Relaxed structures from a DFT study of Cl substituting for Ru at the coincidence interface of RuAl(110) with Ta-terminated WC-type TaN(0001)

They can include metastable forms and reference structures, such as a clean host or a free molecule. Learned potentials proposed many of the starting structures, and made any amorphous part.

A periodic cell (Al72ClN60Ru71Ta80), relaxed in r2SCAN with the first 64 atoms held:
284
Lattice="5.9655 8.4365 0 -11.931 8.4365 0 0.6049 -0.4314 24.0188" pbc="T T T"
Ru -0.198 3.877 0.05
Ru 2.674 3.873 0.046
Ru -9.371 7.977 0.029
Ru 2.785 8.096 0.05
Ru 5.657 8.091 0.046
Ru -6.388 12.195 0.029
Ru -3.021 3.96 0.136
Ru -6.536 7.944 0.085
Ru -0.039 8.178 0.136
Ru -3.553 12.163 0.085
Al -7.869 5.762 0.229
Al -4.887 9.981 0.229
Al 1.196 1.733 0.281
Al -4.742 5.963 0.293
Al 4.179 5.951 0.281
Al -1.648 6.105 0.28
Al -1.759 10.181 0.293
Al 1.334 10.323 0.28
Al -1.744 1.773 0.514
Al 1.239 5.992 0.514
Al -7.832 10.123 0.498
Al -4.849 14.341 0.498
N -7.121 5.087 20.329
N -4.138 9.305 20.329
N 0.288 2.91 20.411
N 2.993 4.179 20.408
N -2.124 4.574 20.388
N 0.577 5.854 20.417
N -4.454 6.329 20.361
N -9.497 6.762 20.38
N 3.271 7.128 20.411
N -1.829 7.568 20.38
N -6.803 8.029 20.374
N 5.976 8.397 20.408
N 0.858 8.792 20.388
N -9.223 9.69 20.395
N 3.56 10.072 20.417
N -1.472 10.547 20.361
N -6.514 10.981 20.38
N 1.154 11.786 20.38
N -3.82 12.247 20.374
N -6.24 13.908 20.395
Ta -5.48 4.962 21.841
Ta -7.744 6.663 21.811
Ta -5.074 7.925 21.828
Ta -2.498 9.18 21.841
Ta -4.761 10.881 21.811
Ta -2.091 12.143 21.828
Ta -0.699 1.495 21.908
Ta 2.005 2.802 21.868
Ta -3.192 3.158 21.86
Ta -0.463 4.375 21.855
Ta 2.284 5.713 21.908
Ta -2.798 6.119 21.855
Ta 4.987 7.02 21.868
Ta -0.21 7.376 21.86
Ta -10.173 8.265 21.854
Ta 2.52 8.593 21.855
Ta -7.499 9.578 21.879
Ta 0.185 10.337 21.855
Ta -7.19 12.484 21.854
Ta -4.517 13.796 21.879
Ru -2.602 7.623 24.012
Ru 0.381 11.841 24.012
Al -4.733 8.028 2.215
Al -4.742 3.882 2.285
Ru -6.275 5.936 2.272
Ru -3.235 5.969 2.314
Al -10.757 8.018 2.314
Al -7.83 8.034 2.338
Al -1.756 8.103 2.288
Al 4.165 8.093 2.322
Ru -6.256 10.124 2.329
Ru -3.292 10.168 2.285
Ru -0.262 10.193 2.321
Al -7.776 12.236 2.345
Al -1.793 12.249 2.276
Ru -3.282 14.341 2.334
Ru -0.248 1.739 2.41
Al -1.718 3.86 2.387
Al 1.209 3.879 2.37
Ru 2.73 5.945 2.415
Ru -0.29 5.989 2.386
Al 1.254 8.079 2.386
Ru -9.311 10.166 2.387
Ru 2.688 10.209 2.381
Al -4.828 12.257 2.375
Ru -6.331 14.382 2.389
Ru -6.173 8.046 4.299
Ru -3.271 3.849 4.445
Al -7.728 5.942 4.423
Al -4.752 5.931 4.427
Ru -9.267 8.05 4.428
Ru -3.264 8.06 4.408
Ru 5.622 8.061 4.391
Al -7.741 10.156 4.444
Al -4.744 10.188 4.448
Al -1.793 10.177 4.436
Ru -6.278 12.272 4.446
Ru -3.264 12.301 4.443
Ru -0.287 12.273 4.414
Al -1.794 1.747 4.511
Al 1.179 1.737 4.54
Ru 2.686 3.806 4.492
Ru -0.298 3.853 4.487
Al 1.203 5.947 4.515
Al 4.154 5.939 4.545
Al -1.787 5.96 4.504
Ru -0.293 8.07 4.452
Ru 2.675 8.071 4.471
Al 1.193 10.178 4.505
Al -4.784 14.379 4.467
Al -7.546 8.052 6.221
Al -10.882 8.071 6.398
Al -4.762 3.816 6.546
Al -4.774 8.047 6.508
Al 4.15 8.066 6.539
Al -4.752 12.304 6.505
Al -1.794 12.262 6.54
Ru -0.318 1.741 6.627
Al 1.201 3.833 6.58
Al -1.806 3.85 6.603
Ru -6.265 5.921 6.558
Ru -3.294 5.94 6.584
Ru -0.294 5.953 6.626
Ru 2.664 5.963 6.627
Al -1.794 8.04 6.56
Al 1.183 8.068 6.611
Ru -9.201 10.091 6.617
Ru -6.255 10.178 6.569
Ru -3.287 10.15 6.561
Ru -0.312 10.152 6.591
Ru 2.683 10.173 6.624
Al -7.755 12.291 6.566
Ru -6.251 14.41 6.598
Ru -3.244 14.461 6.585
Cl -8.858 8.083 8.13
Al -4.85 5.907 8.649
Ru -6.428 8.049 8.614
Ru -6.199 12.313 8.648
Ru -3.335 12.274 8.649
Al 1.171 1.861 8.664
Ru -0.297 3.908 8.726
Ru 2.688 3.871 8.696
Al -7.675 5.743 8.706
Al -1.832 5.938 8.745
Al 4.229 5.972 8.671
Ru -3.347 8.007 8.669
Ru 2.715 8.087 8.738
Ru 5.668 8.106 8.65
Al -4.793 10.137 8.676
Al -1.876 10.119 8.656
Al 1.197 10.111 8.749
Al -7.646 10.357 8.727
Ru -0.278 12.168 8.68
Al -4.789 14.374 8.701
Al -1.779 1.793 8.771
Ru -3.313 3.835 8.752
Al 1.212 6.003 8.765
Ru -0.344 8.046 8.75
Al -4.891 8.012 10.505
Al -10.616 8.108 10.451
Al -1.853 12.192 10.533
Al -7.704 12.357 10.557
Al 1.209 8.076 10.746
Al -4.885 3.636 10.804
Al -1.774 3.857 10.755
Al 1.294 4.015 10.772
Al -1.943 7.872 10.781
Al 4.332 8.211 10.775
Al -4.777 12.27 10.763
Ru -0.028 1.837 10.914
Ru -3.577 5.84 10.932
Ru 2.934 6.082 10.919
Al -7.718 8.053 10.878
Ru -0.576 10.035 10.939
Ru -6.402 5.851 10.99
Ru -0.255 5.958 11.046
Ru -3.422 10.076 10.989
Ru -9.165 10.215 11.008
Ru -6.292 10.202 10.982
Ru 2.759 10.152 11.044
Ru -3.3 14.398 11.004
Ru -6.138 14.454 11
Ta -5.128 7.898 13.149
Ta -10.244 8.25 13.13
Ta -0.806 1.47 13.209
Ta 1.933 2.694 13.205
Ta -3.093 3.265 13.216
Ta -0.414 4.423 13.21
Ta -5.355 4.965 13.228
Ta 2.182 5.679 13.217
Ta -2.69 6.223 13.207
Ta -7.786 6.57 13.213
Ta 4.902 6.912 13.216
Ta -0.11 7.478 13.213
Ta 2.57 8.641 13.209
Ta -2.378 9.186 13.224
Ta -7.539 9.572 13.207
Ta 0.301 10.437 13.214
Ta -4.798 10.808 13.191
Ta -2.122 12.096 13.165
Ta -7.251 12.483 13.168
Ta -4.548 13.779 13.189
N -6.836 8.013 14.65
N 5.95 8.386 14.645
N -6.547 10.943 14.649
N -3.849 12.227 14.649
N -3.567 15.159 14.644
N 0.265 2.881 14.678
N -4.734 3.388 14.715
N 2.967 4.172 14.661
N -2.068 4.628 14.693
N -7.107 5.073 14.66
N 0.557 5.869 14.686
N -4.417 6.34 14.656
N 3.244 7.101 14.684
N -1.754 7.606 14.71
N 0.914 8.844 14.695
N -4.128 9.295 14.652
N -9.257 9.665 14.65
N 3.539 10.086 14.685
N -1.431 10.552 14.663
N -6.268 13.889 14.656
Ta -0.705 1.501 16.097
Ta 1.981 2.775 16.088
Ta -3.07 3.215 16.104
Ta -0.398 4.46 16.102
Ta -5.442 4.924 16.091
Ta 2.277 5.72 16.102
Ta -2.761 6.181 16.095
Ta -7.836 6.608 16.075
Ta 4.964 6.995 16.09
Ta -0.088 7.433 16.103
Ta -5.144 7.88 16.059
Ta -10.243 8.265 16.061
Ta 2.584 8.678 16.103
Ta -2.461 9.141 16.089
Ta -7.548 9.545 16.078
Ta 0.222 10.398 16.098
Ta -4.852 10.826 16.071
Ta -2.16 12.096 16.063
Ta -7.259 12.485 16.07
Ta -4.563 13.764 16.076
N 0.295 2.909 17.541
N 2.986 4.185 17.536
N -2.083 4.612 17.539
N -7.14 5.06 17.509
N 0.597 5.867 17.544
N -4.456 6.329 17.517
N -9.535 6.739 17.514
N 3.277 7.128 17.543
N -1.779 7.577 17.533
N -6.838 8.017 17.511
N 5.969 8.404 17.532
N 0.899 8.829 17.54
N -4.158 9.278 17.507
N -9.238 9.676 17.523
N 3.581 10.085 17.544
N -1.474 10.545 17.519
N -6.552 10.956 17.516
N 1.204 11.796 17.534
N -3.855 12.235 17.511
N -6.253 13.896 17.525
Ta -7.831 6.616 18.943
Ta -5.144 7.88 18.944
Ta -4.848 10.834 18.942
Ta -2.162 12.098 18.945
Ta -0.701 1.505 18.996
Ta 1.992 2.781 18.977
Ta -3.088 3.193 18.978
Ta -0.405 4.459 18.983
Ta -5.45 4.918 18.956
Ta 2.282 5.724 18.997
Ta -2.779 6.162 18.967
Ta 4.975 7 18.977
Ta -0.106 7.412 18.978
Ta -10.229 8.283 18.965
Ta 2.578 8.677 18.984
Ta -2.468 9.136 18.955
Ta -7.535 9.562 18.971
Ta 0.204 10.379 18.968
Ta -7.246 12.502 18.967
Ta -4.552 13.78 18.97

A periodic cell (Al72ClN60Ru71Ta80), relaxed in r2SCAN with the first 64 atoms held:
284
Lattice="5.9655 8.4365 0 -11.931 8.4365 0 0.6049 -0.4314 24.0188" pbc="T T T"
Ru -0.198 3.877 0.05
Ru 2.674 3.873 0.046
Ru -9.371 7.977 0.029
Ru 2.785 8.096 0.05
Ru 5.657 8.091 0.046
Ru -6.388 12.195 0.029
Ru -3.021 3.96 0.136
Ru -6.536 7.944 0.085
Ru -0.039 8.178 0.136
Ru -3.553 12.163 0.085
Al -7.869 5.762 0.229
Al -4.887 9.981 0.229
Al 1.196 1.733 0.281
Al -4.742 5.963 0.293
Al 4.179 5.951 0.281
Al -1.648 6.105 0.28
Al -1.759 10.181 0.293
Al 1.334 10.323 0.28
Al -1.744 1.773 0.514
Al 1.239 5.992 0.514
Al -7.832 10.123 0.498
Al -4.849 14.341 0.498
N -7.121 5.087 20.329
N -4.138 9.305 20.329
N 0.288 2.91 20.411
N 2.993 4.179 20.408
N -2.124 4.574 20.388
N 0.577 5.854 20.417
N -4.454 6.329 20.361
N -9.497 6.762 20.38
N 3.271 7.128 20.411
N -1.829 7.568 20.38
N -6.803 8.029 20.374
N 5.976 8.397 20.408
N 0.858 8.792 20.388
N -9.223 9.69 20.395
N 3.56 10.072 20.417
N -1.472 10.547 20.361
N -6.514 10.981 20.38
N 1.154 11.786 20.38
N -3.82 12.247 20.374
N -6.24 13.908 20.395
Ta -5.48 4.962 21.841
Ta -7.744 6.663 21.811
Ta -5.074 7.925 21.828
Ta -2.498 9.18 21.841
Ta -4.761 10.881 21.811
Ta -2.091 12.143 21.828
Ta -0.699 1.495 21.908
Ta 2.005 2.802 21.868
Ta -3.192 3.158 21.86
Ta -0.463 4.375 21.855
Ta 2.284 5.713 21.908
Ta -2.798 6.119 21.855
Ta 4.987 7.02 21.868
Ta -0.21 7.376 21.86
Ta -10.173 8.265 21.854
Ta 2.52 8.593 21.855
Ta -7.499 9.578 21.879
Ta 0.185 10.337 21.855
Ta -7.19 12.484 21.854
Ta -4.517 13.796 21.879
Ru -2.602 7.623 24.012
Ru 0.381 11.841 24.012
Al -4.743 3.875 2.285
Ru -6.285 5.925 2.279
Ru -3.246 5.966 2.315
Al -10.759 8.009 2.333
Al -4.78 8.016 2.265
Al -1.759 8.093 2.282
Ru -6.266 10.108 2.332
Ru -3.301 10.145 2.278
Ru -0.264 10.185 2.317
Al -7.777 12.227 2.331
Al -1.798 12.235 2.267
Ru -3.284 14.327 2.334
Ru -0.249 1.728 2.405
Al -1.725 3.854 2.385
Al 1.207 3.869 2.352
Ru 2.735 5.946 2.406
Ru -0.292 5.98 2.381
Al -7.822 8.022 2.358
Al 1.26 8.071 2.387
Al 4.188 8.088 2.352
Ru -9.311 10.153 2.385
Ru 2.688 10.196 2.379
Al -4.836 12.241 2.359
Ru -6.329 14.371 2.387
Ru -3.28 3.839 4.444
Al -7.754 5.918 4.443
Al -4.774 5.932 4.426
Ru -9.27 8.025 4.433
Ru -6.259 8.024 4.405
Ru -3.272 8.04 4.401
Ru -0.295 8.055 4.443
Al -4.765 10.136 4.435
Al -1.79 10.151 4.423
Ru -6.284 12.244 4.43
Ru -3.276 12.246 4.412
Ru -0.293 12.258 4.406
Al -1.794 1.727 4.492
Al 1.186 1.72 4.526
Ru -0.299 3.841 4.469
Ru 2.684 3.825 4.455
Al -1.789 5.945 4.493
Al 1.198 5.945 4.504
Al 4.166 5.936 4.531
Ru 5.664 8.042 4.453
Ru 2.685 8.055 4.476
Al -7.763 10.132 4.455
Al 1.194 10.163 4.493
Al -4.779 14.351 4.459
Al -4.775 3.806 6.544
Al 1.177 3.819 6.548
Ru -6.272 5.909 6.546
Al -10.739 8.043 6.547
Al -7.762 8.028 6.488
Al -4.768 8.019 6.508
Al -1.788 8.025 6.539
Ru -6.257 10.129 6.539
Ru -3.285 10.129 6.541
Al -4.782 12.244 6.492
Al -1.79 12.24 6.523
Al -7.748 12.255 6.548
Ru -0.329 1.719 6.585
Al -1.805 3.831 6.59
Ru -3.292 5.917 6.577
Ru -0.299 5.937 6.612
Ru 2.67 5.937 6.608
Al 1.18 8.044 6.595
Al 4.164 8.037 6.559
Ru -9.232 10.148 6.577
Ru -0.308 10.136 6.577
Ru 2.681 10.15 6.613
Ru -3.284 14.347 6.555
Ru -6.253 14.363 6.573
Al 1.206 1.695 8.59
Al -4.836 5.888 8.637
Ru -9.211 8.01 8.647
Ru -6.308 8.024 8.602
Ru -3.283 7.983 8.649
Al -4.774 10.102 8.647
Al -1.856 10.116 8.639
Al -7.729 10.156 8.638
Ru -6.23 12.223 8.64
Ru -3.339 12.24 8.617
Al -1.789 1.737 8.73
Ru -3.312 3.804 8.733
Ru -0.285 3.838 8.702
Ru 2.655 3.834 8.66
Al -7.765 5.873 8.665
Al -1.807 5.895 8.735
Al 4.222 5.917 8.653
Al 1.188 5.969 8.749
Ru -0.333 8.032 8.738
Ru 2.694 8.048 8.716
Ru 5.646 8.051 8.652
Al 1.179 10.108 8.74
Ru -0.301 12.197 8.667
Al -4.771 14.362 8.671
Al -10.833 7.913 10.541
Al -4.814 7.973 10.502
Al -7.729 12.243 10.541
Al -1.871 12.202 10.506
Al -1.776 3.846 10.739
Al 1.204 4.015 10.736
Al -7.577 7.941 10.703
Al 1.219 8.051 10.741
Al 4.242 8.126 10.74
Al -4.738 12.265 10.736
Ru -0.12 1.791 10.83
Al -4.872 3.615 10.788
Al -1.931 7.87 10.778
Ru -3.544 5.814 10.922
Ru 2.89 5.968 10.889
Ru -0.568 10.033 10.931
Ru -6.231 10.159 10.945
Ru -6.364 5.775 10.981
Ru -0.277 5.964 11.033
Ru -3.397 10.076 10.976
Ru 2.764 10.135 11.035
Ru -6.223 14.307 10.972
Ru -3.277 14.455 10.992
Cl -9.278 9.777 11.603
Ta -5.1 7.886 13.138
Ta -2.118 12.119 13.141
Ta -0.801 1.487 13.194
Ta -3.092 3.27 13.214
Ta -0.418 4.437 13.206
Ta -5.35 4.969 13.224
Ta 2.186 5.709 13.22
Ta -2.684 6.228 13.207
Ta -7.779 6.6 13.181
Ta 4.926 6.938 13.204
Ta -0.113 7.488 13.211
Ta -10.269 8.247 13.204
Ta 2.574 8.654 13.206
Ta -2.37 9.194 13.221
Ta -7.492 9.572 13.208
Ta 0.301 10.445 13.21
Ta -4.791 10.809 13.184
Ta -7.241 12.504 13.18
Ta -4.559 13.778 13.172
Ta 1.931 2.808 13.271
N -7.104 5.088 14.644
N -6.823 8.025 14.637
N -4.121 9.303 14.647
N -6.535 10.955 14.645
N -3.846 12.241 14.636
N -6.266 13.9 14.65
N -3.566 15.163 14.642
N 0.277 2.903 14.683
N -4.73 3.393 14.713
N 2.972 4.196 14.669
N -2.065 4.635 14.693
N 0.558 5.884 14.685
N -4.411 6.344 14.657
N 3.253 7.112 14.68
N -1.75 7.613 14.71
N 5.95 8.403 14.659
N 0.917 8.855 14.692
N -9.253 9.676 14.659
N 3.547 10.096 14.679
N -1.43 10.563 14.657
Ta -0.699 1.512 16.098
Ta 1.988 2.785 16.103
Ta -3.066 3.222 16.103
Ta -0.394 4.471 16.105
Ta -5.441 4.931 16.087
Ta 2.28 5.734 16.106
Ta -2.759 6.189 16.095
Ta -7.832 6.616 16.066
Ta 4.968 7.003 16.09
Ta -0.086 7.443 16.102
Ta -5.139 7.886 16.056
Ta -10.237 8.276 16.078
Ta 2.589 8.688 16.101
Ta -2.458 9.15 16.086
Ta -7.542 9.554 16.078
Ta 0.225 10.407 16.094
Ta -4.847 10.833 16.066
Ta -2.157 12.105 16.053
Ta -7.254 12.493 16.075
Ta -4.56 13.771 16.072
N 0.297 2.916 17.545
N -4.759 3.365 17.532
N 2.988 4.193 17.54
N -2.082 4.617 17.539
N -7.139 5.066 17.503
N 0.599 5.874 17.545
N -4.455 6.333 17.515
N -9.531 6.742 17.514
N 3.28 7.136 17.543
N -1.777 7.583 17.532
N -6.835 8.022 17.507
N 5.97 8.411 17.536
N 0.902 8.836 17.538
N -4.155 9.283 17.504
N -9.232 9.683 17.527
N 3.584 10.091 17.542
N -1.472 10.552 17.515
N -6.548 10.961 17.516
N -3.852 12.241 17.506
N -6.251 13.901 17.523
Ta -7.829 6.618 18.941
Ta -5.143 7.883 18.943
Ta -4.846 10.837 18.941
Ta -2.16 12.102 18.942
Ta -0.7 1.509 18.998
Ta 1.993 2.785 18.982
Ta -3.087 3.197 18.978
Ta -0.404 4.463 18.985
Ta -5.45 4.921 18.954
Ta 2.283 5.727 18.999
Ta -2.779 6.165 18.967
Ta 4.976 7.003 18.978
Ta -0.105 7.416 18.978
Ta -10.227 8.286 18.969
Ta 2.579 8.681 18.983
Ta -2.467 9.14 18.954
Ta -7.532 9.565 18.972
Ta 0.204 10.383 18.967
Ta -7.243 12.505 18.968
Ta -4.55 13.783 18.969

A periodic cell (Al72ClN60Ru71Ta80), relaxed in r2SCAN with the first 64 atoms held:
284
Lattice="5.9655 8.4365 0 -11.931 8.4365 0 0.6049 -0.4314 24.0188" pbc="T T T"
Ru -0.198 3.877 0.05
Ru 2.674 3.873 0.046
Ru -9.371 7.977 0.029
Ru 2.785 8.096 0.05
Ru 5.657 8.091 0.046
Ru -6.388 12.195 0.029
Ru -3.021 3.96 0.136
Ru -6.536 7.944 0.085
Ru -0.039 8.178 0.136
Ru -3.553 12.163 0.085
Al -7.869 5.762 0.229
Al -4.887 9.981 0.229
Al 1.196 1.733 0.281
Al -4.742 5.963 0.293
Al 4.179 5.951 0.281
Al -1.648 6.105 0.28
Al -1.759 10.181 0.293
Al 1.334 10.323 0.28
Al -1.744 1.773 0.514
Al 1.239 5.992 0.514
Al -7.832 10.123 0.498
Al -4.849 14.341 0.498
N -7.121 5.087 20.329
N -4.138 9.305 20.329
N 0.288 2.91 20.411
N 2.993 4.179 20.408
N -2.124 4.574 20.388
N 0.577 5.854 20.417
N -4.454 6.329 20.361
N -9.497 6.762 20.38
N 3.271 7.128 20.411
N -1.829 7.568 20.38
N -6.803 8.029 20.374
N 5.976 8.397 20.408
N 0.858 8.792 20.388
N -9.223 9.69 20.395
N 3.56 10.072 20.417
N -1.472 10.547 20.361
N -6.514 10.981 20.38
N 1.154 11.786 20.38
N -3.82 12.247 20.374
N -6.24 13.908 20.395
Ta -5.48 4.962 21.841
Ta -7.744 6.663 21.811
Ta -5.074 7.925 21.828
Ta -2.498 9.18 21.841
Ta -4.761 10.881 21.811
Ta -2.091 12.143 21.828
Ta -0.699 1.495 21.908
Ta 2.005 2.802 21.868
Ta -3.192 3.158 21.86
Ta -0.463 4.375 21.855
Ta 2.284 5.713 21.908
Ta -2.798 6.119 21.855
Ta 4.987 7.02 21.868
Ta -0.21 7.376 21.86
Ta -10.173 8.265 21.854
Ta 2.52 8.593 21.855
Ta -7.499 9.578 21.879
Ta 0.185 10.337 21.855
Ta -7.19 12.484 21.854
Ta -4.517 13.796 21.879
Ru -2.602 7.623 24.012
Ru 0.381 11.841 24.012
Al -4.767 3.884 2.257
Al 1.203 3.885 2.336
Ru -6.292 5.94 2.278
Ru -3.25 5.978 2.317
Al -10.758 8.027 2.339
Al -4.778 8.025 2.264
Al -1.758 8.1 2.301
Ru -6.259 10.119 2.331
Ru -3.302 10.153 2.283
Ru -0.269 10.186 2.323
Al -7.737 12.245 2.286
Al -1.803 12.243 2.265
Ru -3.285 14.341 2.337
Ru -0.246 1.746 2.407
Al -1.72 3.867 2.371
Ru -0.292 5.993 2.382
Ru 2.744 5.968 2.404
Al -7.824 8.036 2.359
Al 1.254 8.083 2.401
Al 4.193 8.108 2.369
Ru -9.305 10.17 2.382
Ru 2.686 10.211 2.383
Al -4.831 12.255 2.362
Ru -6.321 14.402 2.393
Ru -3.324 3.858 4.381
Ru 2.764 3.859 4.359
Al -7.763 5.942 4.448
Al -4.788 5.954 4.43
Ru -6.259 8.045 4.404
Ru -9.266 8.058 4.439
Ru -3.284 8.057 4.417
Al -4.775 10.159 4.449
Al -1.791 10.154 4.436
Ru -6.274 12.279 4.434
Ru -3.277 12.263 4.413
Ru -0.314 12.275 4.4
Al -1.791 1.763 4.518
Al 1.205 1.76 4.52
Ru -0.298 3.87 4.469
Al -1.802 5.962 4.504
Al 1.216 5.973 4.495
Al 4.193 6.003 4.538
Ru -0.3 8.04 4.484
Ru 2.688 8.094 4.488
Ru 5.678 8.112 4.486
Al -7.741 10.149 4.455
Al 1.172 10.171 4.507
Al -4.779 14.391 4.467
Al 1.396 3.871 6.305
Al -1.951 3.863 6.435
Al -4.808 3.84 6.517
Ru -6.289 5.936 6.548
Al -7.755 8.049 6.484
Al -4.793 8.051 6.524
Al -7.743 12.309 6.541
Al -4.783 12.276 6.502
Al -1.803 12.266 6.534
Ru -0.27 1.846 6.648
Ru -3.312 5.949 6.592
Ru 2.69 5.999 6.627
Al -1.789 8.032 6.568
Al -10.73 8.089 6.569
Al 1.173 8.079 6.617
Al 4.196 8.125 6.573
Ru -9.218 10.186 6.588
Ru -6.271 10.168 6.563
Ru -3.296 10.152 6.552
Ru -0.326 10.159 6.595
Ru 2.667 10.204 6.638
Ru -6.244 14.421 6.593
Ru -3.29 14.381 6.566
Ru -0.271 5.892 6.655
Cl 0.077 3.915 8.234
Al -4.868 5.955 8.641
Ru -9.173 8.006 8.649
Ru -6.34 8.063 8.627
Al -1.868 10.156 8.646
Ru -6.264 12.292 8.636
Ru -3.359 12.274 8.635
Al 1.374 1.594 8.699
Ru -3.329 3.861 8.727
Ru 2.602 3.893 8.677
Al -7.76 5.889 8.673
Al -1.911 6.017 8.741
Al 4.237 6.003 8.672
Ru -3.326 8.059 8.67
Ru 2.733 8.146 8.729
Ru 5.67 8.145 8.695
Al -7.744 10.205 8.695
Al -4.813 10.16 8.675
Ru -0.307 12.236 8.681
Al -4.773 14.42 8.695
Al -1.838 1.764 8.763
Al 1.32 6.17 8.803
Ru -0.341 8.039 8.773
Al 1.151 10.144 8.751
Al -4.878 8.046 10.518
Al -1.879 12.243 10.518
Al -7.741 12.337 10.531
Al -10.706 8.112 10.559
Al 1.23 8.155 10.749
Al -4.791 12.293 10.739
Al -4.89 3.668 10.793
Al -1.833 3.93 10.773
Al -1.952 7.909 10.784
Al -7.749 8.064 10.762
Al 4.315 8.246 10.79
Ru -0.114 1.981 10.913
Al 1.411 4.061 10.934
Ru -3.576 5.881 10.917
Ru 2.922 6.118 10.927
Ru -0.594 10.077 10.932
Ru -6.391 5.864 10.998
Ru -3.424 10.104 10.996
Ru -9.181 10.202 10.988
Ru -6.297 10.217 10.985
Ru 2.759 10.2 11.034
Ru -6.179 14.438 10.987
Ru -3.294 14.42 10.992
Ru -0.212 6.019 11.057
Ta -0.776 1.451 13.2
Ta 1.931 2.674 13.239
Ta -3.085 3.254 13.221
Ta -0.417 4.408 13.209
Ta -5.359 4.969 13.228
Ta 2.188 5.686 13.238
Ta -2.684 6.214 13.205
Ta -7.784 6.585 13.189
Ta 4.909 6.908 13.218
Ta -0.101 7.468 13.201
Ta -5.108 7.896 13.152
Ta -10.238 8.234 13.171
Ta 2.575 8.64 13.209
Ta -2.37 9.189 13.226
Ta -7.54 9.56 13.189
Ta 0.304 10.44 13.207
Ta -4.808 10.805 13.183
Ta -2.12 12.112 13.154
Ta -7.27 12.466 13.156
Ta -4.563 13.777 13.183
N -6.831 8.011 14.644
N -4.122 9.298 14.648
N -6.549 10.938 14.643
N -3.849 12.229 14.64
N -3.563 15.151 14.648
N 0.264 2.878 14.685
N -4.734 3.387 14.713
N 2.965 4.164 14.666
N -2.063 4.622 14.694
N -7.105 5.078 14.653
N 0.56 5.862 14.689
N -4.41 6.338 14.655
N 3.247 7.099 14.687
N -1.749 7.604 14.706
N 5.953 8.376 14.665
N 0.916 8.841 14.691
N -9.249 9.658 14.665
N 3.549 10.082 14.68
N -1.428 10.556 14.655
N -6.271 13.88 14.655
Ta -0.703 1.497 16.1
Ta 1.983 2.771 16.099
Ta -3.068 3.212 16.104
Ta -0.397 4.458 16.104
Ta -5.44 4.923 16.09
Ta 2.278 5.717 16.108
Ta -2.758 6.18 16.094
Ta -7.833 6.605 16.07
Ta 4.965 6.989 16.094
Ta -0.087 7.432 16.101
Ta -5.14 7.879 16.057
Ta -10.24 8.26 16.073
Ta 2.586 8.677 16.102
Ta -2.458 9.141 16.086
Ta -7.544 9.542 16.077
Ta 0.224 10.398 16.094
Ta -4.851 10.825 16.067
Ta -2.159 12.096 16.057
Ta -7.258 12.48 16.069
Ta -4.562 13.759 16.074
N 0.295 2.908 17.545
N 2.987 4.183 17.539
N -2.082 4.611 17.538
N -7.139 5.059 17.506
N 0.597 5.866 17.546
N -4.454 6.327 17.516
N 3.278 7.127 17.545
N -1.778 7.577 17.531
N -6.835 8.015 17.509
N 5.969 8.401 17.537
N 0.9 8.829 17.538
N -4.156 9.277 17.505
N -9.234 9.673 17.528
N 3.582 10.083 17.544
N -1.472 10.545 17.515
N -6.55 10.954 17.514
N 1.205 11.795 17.533
N -3.854 12.233 17.508
N -6.252 13.892 17.525
N -3.567 15.17 17.516
Ta -7.83 6.614 18.942
Ta -5.143 7.88 18.943
Ta -4.847 10.833 18.941
Ta -2.161 12.098 18.943
Ta -0.701 1.504 18.998
Ta 1.992 2.78 18.98
Ta -3.087 3.193 18.978
Ta -0.405 4.459 18.984
Ta -5.45 4.918 18.955
Ta 2.282 5.723 18.999
Ta -2.779 6.161 18.967
Ta 4.975 6.999 18.978
Ta -0.105 7.412 18.978
Ta -10.228 8.282 18.968
Ta 2.578 8.677 18.983
Ta -2.467 9.136 18.954
Ta -7.533 9.561 18.971
Ta 0.204 10.379 18.967
Ta -7.245 12.5 18.967
Ta -4.551 13.779 18.97
